Relaxed crystal structures

Ba3Ge4Se (I4/mcm), relaxed in r2SCAN:
{"group": "I4/mcm", "cell": {"a": 8.857, "c": 12.83}, "sites": [["Ba", "4a", 0, 0, 0.25], ["Ba", "8h", 0.1785, 0.6785, 0], ["Ge", "16l", 0.1048, 0.6048, 0.3167], ["Se", "4c", 0, 0, 0]]}

Sr3Ge4Se (I4/mcm), relaxed in r2SCAN:
{"group": "I4/mcm", "cell": {"a": 8.427, "c": 12.329}, "sites": [["Sr", "4a", 0, 0, 0.25], ["Sr", "8h", 0.1777, 0.6777, 0], ["Ge", "16l", 0.1103, 0.6103, 0.3189], ["Se", "4c", 0, 0, 0]]}

Sr3GeSe (Pnma), relaxed in r2SCAN:
{"group": "Pnma", "cell": {"a": 8.299, "b": 11.174, "c": 7.662}, "sites": [["Sr", "4c", 0.4331, 0.25, 0.1449], ["Sr", "8d", 0.3171, 0.0739, 0.6787], ["Ge", "4c", 0.0831, 0.25, 0.9739], ["Se", "4b", 0, 0, 0.5]]}

Na4Ge2Se (Fd-3m), relaxed in r2SCAN:
{"group": "Fd-3m", "origin": 2, "cell": {"a": 14.455}, "sites": [["Na", "16d", 0.5, 0.5, 0.5], ["Na", "48f", 0.3244, 0.125, 0.125], ["Ge", "32e", 0.3111, 0.3111, 0.3111], ["Se", "16c", 0, 0, 0]]}

Na4Ge2Se (Imma), no spin, relaxed in r2SCAN:
{"group": "Imma", "cell": {"a": 9.935, "b": 9.94, "c": 14.141}, "sites": [["Se", "4a", 0, 0, 0], ["Se", "4c", 0.25, 0.25, 0.25], ["Na", "4e", 0, 0.25, 0.1202], ["Na", "4b", 0, 0, 0.5], ["Na", "4e", 0, 0.25, 0.3527], ["Na", "4e", 0, 0.25, 0.894], ["Na", "16j", 0.2146, 0.4986, 0.1389], ["Ge", "8h", 0, 0.6225, 0.3049], ["Ge", "8i", 0.1334, 0.75, 0.4333]]}

Na22Ge8Se7 (P-3), relaxed in r2SCAN:
{"group": "P-3", "cell": {"a": 10.056, "c": 11.073}, "sites": [["Se", "1a", 0, 0, 0], ["Se", "6g", 0.8239, 0.1639, 0.3371], ["Na", "2c", 0, 0, 0.2608], ["Na", "6g", 0.5282, 0.5066, 0.248], ["Na", "6g", 0.3011, 0.2208, 0.0859], ["Na", "2d", "1/3", "2/3", 0.5783], ["Na", "6g", 0.8355, 0.1663, 0.6008], ["Ge", "2d", "1/3", "2/3", 0.3081], ["Ge", "6g", 0.2615, 0.4999, 0.1168]]}

Ra3Ge4Se (I4/mcm), relaxed in r2SCAN:
{"group": "I4/mcm", "cell": {"a": 9.097, "c": 13.192}, "sites": [["Ra", "4a", 0, 0, 0.25], ["Ra", "8h", 0.1783, 0.6783, 0], ["Ge", "16l", 0.1018, 0.6018, 0.3152], ["Se", "4c", 0, 0, 0]]}

Ra3Ge4Se (I4/mcm), relaxed in r2SCANh:
{"group": "I4/mcm", "cell": {"a": 9.079, "c": 13.177}, "sites": [["Ra", "4a", 0, 0, 0.25], ["Ra", "8h", 0.1786, 0.6786, 0], ["Ge", "16l", 0.1019, 0.6019, 0.3149], ["Se", "4c", 0, 0, 0]]}

Ra3Ge4Se (I4/mcm), no spin, relaxed in r2SCAN:
{"group": "I4/mcm", "cell": {"a": 9.083, "c": 13.173}, "sites": [["Ra", "4a", 0, 0, 0.25], ["Ra", "8h", 0.1786, 0.6786, 0], ["Ge", "16l", 0.1022, 0.6022, 0.3152], ["Se", "4c", 0, 0, 0]]}
